Relaxed structures: P63mc CdS(0001)A on R-3m Sb2Te2Se(0001)

4 cells of CdS(0001)A on 4 of Sb2Te2Se(0001), with [1-210] along [1-210]; the film is strained by +1.2% and +1.2% in the plane and −1.2% along its normal. The learned potential PET-MAD placed the film on the substrate, for up to three pairs of terminations. DFT then relaxed up to 6 Å on each side of the interface, with the rest of the substrate held and the rest of the film rigid, and the same atoms of each slab alone.

The strained slab of P63mc CdS(0001)A alone (28 Cd and 28 S atoms), relaxed in r2SCAN+rVV10:
56
Lattice="8.3982 0 0 -4.1991 7.273 0 0 0 34.56" pbc="T T F"
Cd 0.127 2.326 6.781
Cd 4.057 2.332 6.784
S 2.089 3.799 6.817
Cd -2.117 6.193 6.776
S 0.136 7.164 6.808
S 4.028 7.163 6.807
S 6.29 3.615 6.863
Cd 2.087 3.669 9.338
Cd 0.038 7.215 9.329
Cd 4.131 7.215 9.329
Cd 6.287 3.612 9.448
S 0.004 2.387 10.167
S 4.17 2.387 10.166
S 2.084 6.036 10.227
S -2.115 6.058 10.166
Cd -0.02 2.394 12.72
Cd 4.179 2.394 12.72
Cd -2.119 6.031 12.72
Cd 2.08 6.031 12.72
S 2.08 3.607 13.512
S 6.279 3.607 13.512
S -0.02 7.243 13.512
S 4.179 7.243 13.512
Cd 2.08 3.607 16.06
Cd 6.279 3.607 16.06
Cd -0.019 7.243 16.06
Cd 4.18 7.243 16.06
S -0.019 2.395 16.853
S 4.18 2.395 16.853
S -2.119 6.031 16.853
S 2.08 6.031 16.853
Cd -0.02 2.394 19.401
Cd 4.179 2.394 19.401
Cd -2.119 6.031 19.401
Cd 2.08 6.031 19.401
S 2.08 3.607 20.194
S 6.279 3.607 20.194
S -0.02 7.243 20.194
S 4.179 7.243 20.194
Cd 2.08 3.607 22.741
Cd 6.279 3.607 22.741
Cd -0.019 7.243 22.741
Cd 4.18 7.243 22.741
S 4.181 2.386 23.447
S -2.112 6.035 23.448
S 2.072 6.036 23.452
S -0.02 2.394 23.664
Cd 4.182 2.183 25.954
Cd -1.944 6.134 25.958
Cd 1.899 6.129 25.961
Cd -0.022 2.389 26.272
S 2.169 3.652 26.856
S 6.19 3.658 26.854
S 4.175 7.136 26.864
S -0.021 7.241 27.041
Cd 4.179 4.811 27.784

The interface (28 Cd, 28 S, 24 Sb, 12 Se and 24 Te atoms), relaxed in r2SCAN+rVV10:
116
Lattice="8.3982 0 0 -4.1991 7.273 0 0 0 64.8" pbc="T T F"
Te -2.095 3.635 6.64
Te 2.104 3.635 6.64
Te -4.194 7.272 6.64
Te 0.005 7.272 6.64
Sb 2.103 1.214 8.363
Sb 6.302 1.214 8.363
Sb 0.004 4.85 8.363
Sb 4.203 4.85 8.363
Se 0.006 2.427 10.16
Se 4.205 2.427 10.16
Se -2.094 6.063 10.16
Se 2.105 6.063 10.16
Sb 0 0 11.953
Sb 4.199 0 11.953
Sb -2.1 3.636 11.953
Sb 2.099 3.636 11.953
Te 2.099 1.212 13.688
Te 6.299 1.212 13.688
Te 0 4.849 13.688
Te 4.199 4.849 13.688
Te 0 2.424 16.797
Te 4.199 2.424 16.797
Te -2.1 6.061 16.797
Te 2.099 6.061 16.797
Sb 0 0 18.531
Sb 4.199 0 18.531
Sb -2.099 3.636 18.531
Sb 2.099 3.636 18.531
Se 2.099 1.212 20.312
Se 6.299 1.212 20.312
Se 0 4.849 20.312
Se 4.199 4.849 20.312
Sb 0 2.424 22.094
Sb 4.199 2.424 22.094
Sb -2.1 6.061 22.094
Sb 2.099 6.061 22.094
Te 0 0 23.828
Te 4.199 0 23.828
Te -2.099 3.636 23.828
Te 2.099 3.636 23.828
Te 2.099 1.212 26.937
Te 6.299 1.212 26.937
Te 0 4.849 26.937
Te 4.199 4.849 26.937
Sb 0 2.424 28.672
Sb 4.199 2.424 28.672
Sb -2.1 6.061 28.672
Sb 2.099 6.061 28.672
Se -2.108 3.716 30.426
Se -4.141 7.239 30.418
Se -0.073 7.241 30.426
Se 2.089 3.642 30.57
Sb 6.297 1.213 32.209
Sb 2.108 1.181 32.26
Sb -0.005 4.852 32.28
Sb 4.23 4.856 32.258
Te -0.09 2.375 33.944
Te 4.264 2.386 33.935
Te 2.097 6.163 33.943
Te -2.112 6.067 34.125
S 2.099 3.64 35.862
Cd 0.163 2.515 37.249
Cd 2.106 5.879 37.25
Cd 4.046 2.516 37.251
Cd -2.088 6.058 37.513
S 6.303 1.213 37.799
S 2.104 1.137 38.22
S -0.056 4.884 38.229
S 4.27 4.887 38.22
Cd 6.301 1.212 40.44
Cd 2.102 1.209 40.735
Cd 0 4.849 40.742
Cd 4.204 4.849 40.735
S 0.004 2.423 41.451
S 4.203 2.423 41.451
S -2.095 6.059 41.451
S 2.104 6.059 41.451
Cd 0.004 2.423 43.999
Cd 4.203 2.423 43.999
Cd -2.096 6.06 43.999
Cd 2.103 6.06 43.999
S 2.103 1.211 44.791
S 6.303 1.211 44.791
S 0.004 4.848 44.791
S 4.203 4.848 44.791
Cd 2.104 1.211 47.339
Cd 6.303 1.211 47.339
Cd 0.004 4.847 47.339
Cd 4.203 4.847 47.339
S 0.004 2.423 48.132
S 4.203 2.423 48.132
S -2.095 6.059 48.132
S 2.104 6.059 48.132
Cd 0.004 2.423 50.68
Cd 4.203 2.423 50.68
Cd -2.096 6.06 50.68
Cd 2.103 6.06 50.68
S 2.103 1.211 51.473
S 6.303 1.211 51.473
S 0.004 4.848 51.473
S 4.203 4.848 51.473
Cd 2.108 1.221 54.019
Cd 6.284 1.223 54.018
Cd 4.196 4.838 54.018
Cd -0.006 4.851 54.019
S -0.003 2.435 54.806
S 4.197 2.427 54.755
S -2.098 6.059 54.808
S 2.089 6.061 54.801
Cd -0.011 1.956 57.297
Cd 4.191 2.426 57.323
Cd -2.514 6.295 57.299
Cd 2.503 6.298 57.292
S 2.138 1.24 58.236
S 6.241 1.24 58.239
S 4.192 4.795 58.241

The strained slab of P63mc CdS(0001)A alone (28 Cd and 28 S atoms), relaxed in r2SCAN+rVV10:
56
Lattice="8.3982 0 0 -4.1991 7.273 0 0 0 35.84" pbc="T T F"
S 2.115 3.63 6.607
Cd 0.241 2.549 8.069
Cd 3.988 2.549 8.066
Cd 2.116 5.793 8.068
S 6.31 1.207 8.63
Cd -2.08 6.055 9.08
S 2.113 1.198 9.21
S 0.011 4.846 9.214
S 4.223 4.849 9.207
Cd 6.304 1.204 11.294
Cd 2.106 1.237 11.722
Cd 0.035 4.823 11.726
Cd 4.177 4.823 11.72
S 0.009 2.415 12.415
S 4.208 2.415 12.415
S -2.091 6.051 12.415
S 2.108 6.051 12.415
Cd 0.008 2.415 14.962
Cd 4.207 2.415 14.962
Cd -2.091 6.052 14.962
Cd 2.108 6.052 14.962
S 2.108 1.203 15.755
S 6.307 1.203 15.755
S 0.008 4.839 15.755
S 4.207 4.839 15.755
Cd 2.108 1.203 18.303
Cd 6.307 1.203 18.303
Cd 0.009 4.839 18.303
Cd 4.208 4.839 18.303
S 0.009 2.415 19.096
S 4.208 2.415 19.096
S -2.091 6.051 19.096
S 2.108 6.051 19.096
Cd 0.008 2.415 21.643
Cd 4.207 2.415 21.643
Cd -2.091 6.052 21.643
Cd 2.108 6.052 21.643
S 2.108 1.203 22.436
S 6.307 1.203 22.436
S 0.008 4.839 22.436
S 4.207 4.839 22.436
Cd 2.112 1.212 24.983
Cd 6.288 1.215 24.982
Cd -0.001 4.843 24.982
Cd 4.2 4.83 24.982
S 4.201 2.419 25.718
S 0.002 2.427 25.77
S -2.093 6.051 25.772
S 2.093 6.052 25.765
Cd -0.007 1.948 28.261
Cd 4.195 2.418 28.286
Cd -2.509 6.287 28.262
Cd 2.507 6.29 28.256
S 2.143 1.232 29.2
S 6.245 1.232 29.202
S 4.196 4.786 29.204
